Relaxed surfaces of NiZnSb (F-43m)

Miller indices refer to the conventional cell with roughly a = 5.9 Å. A slab's termination, or an adsorbate's site, needn't be the most stable one. Unless it was free, the lattice is the bulk crystal's, which may come from another functional.

A (111) slab (3 Ni, 3 Sb and 3 Zn atoms), relaxed in r2SCAN with the first 5 atoms held:
9
Lattice="4.1589 0 0 -2.0795 3.6018 0 0 0 22.7694" pbc="T T F"
Zn 2.079 1.201 6.153
Ni 0 0 6.793
Sb 0 2.401 7.518
Zn 0 0 9.286
Ni 0 2.401 10.135
Sb 2.079 1.201 10.957
Zn 0 2.401 12.753
Ni 2.079 1.201 13.498
Sb 0 0 14.316

A (111) slab (3 Ni, 3 Sb and 3 Zn atoms), relaxed in r2SCAN with the first 5 atoms held:
9
Lattice="4.1589 0 0 -2.0795 3.6018 0 0 0 22.7694" pbc="T T F"
Sb 0 0 5.935
Ni 2.079 1.201 6.751
Zn 0 2.401 7.504
Sb 2.079 1.201 9.286
Ni 0 2.401 10.135
Zn 0 0 10.852
Sb 0 2.401 12.717
Ni 0 0 13.39
Zn 2.079 1.201 14.033

A (111) slab with CO added as an adsorbate (1 C, 9 Ni, 1 O, 9 Sb and 9 Zn atoms), relaxed in r2SCAN with the first 15 atoms held:
29
Lattice="0 7.2035 0 -6.2384 3.6018 0 0 0 22.7694" pbc="T T F"
Sb 0 0 5.935
Sb -2.079 3.602 5.935
Sb -4.159 7.204 5.935
Ni -2.079 1.201 6.751
Ni -4.159 4.802 6.751
Ni 0 4.802 6.751
Zn -4.159 2.401 7.504
Zn 0 2.401 7.504
Zn -2.079 6.003 7.504
Sb -2.079 1.201 9.286
Sb -4.159 4.802 9.286
Sb 0 4.802 9.286
Ni -4.159 2.401 10.135
Ni 0 2.401 10.135
Ni -2.079 6.003 10.135
Zn -2.079 3.602 10.827
Zn -4.159 7.203 10.827
Zn 0 -0.001 10.891
Sb -6.235 5.944 12.692
Sb -2.028 6.027 12.691
Sb -4.202 9.628 12.691
Ni -2.075 3.598 13.338
Ni -4.155 7.199 13.338
Ni -6.234 10.8 13.875
Zn -4.091 4.835 14.034
Zn -6.234 8.326 14.035
Zn -2.138 8.436 14.034
C -6.23 10.795 15.62
O -6.227 10.795 16.772

A (111) slab (9 Ni, 9 Sb and 9 Zn atoms), relaxed in r2SCAN with the first 15 atoms held:
27
Lattice="0 7.2035 0 -6.2384 3.6018 0 0 0 22.7694" pbc="T T F"
Sb 0 0 5.935
Sb -2.079 3.602 5.935
Sb -4.159 7.204 5.935
Ni -2.079 1.201 6.751
Ni -4.159 4.802 6.751
Ni 0 4.802 6.751
Zn -4.159 2.401 7.504
Zn 0 2.401 7.504
Zn -2.079 6.003 7.504
Sb -2.079 1.201 9.286
Sb -4.159 4.802 9.286
Sb 0 4.802 9.286
Ni -4.159 2.401 10.135
Ni 0 2.401 10.135
Ni -2.079 6.003 10.135
Zn 0 0 10.824
Zn -2.079 3.602 10.821
Zn -4.159 7.203 10.821
Sb -4.159 2.401 12.706
Sb -6.238 6.001 12.706
Sb -2.078 6.003 12.706
Ni -6.238 3.601 13.369
Ni -2.079 3.601 13.363
Ni -4.158 7.203 13.363
Zn -2.08 1.2 13.994
Zn -4.157 4.802 13.994
Zn -6.238 8.402 13.994
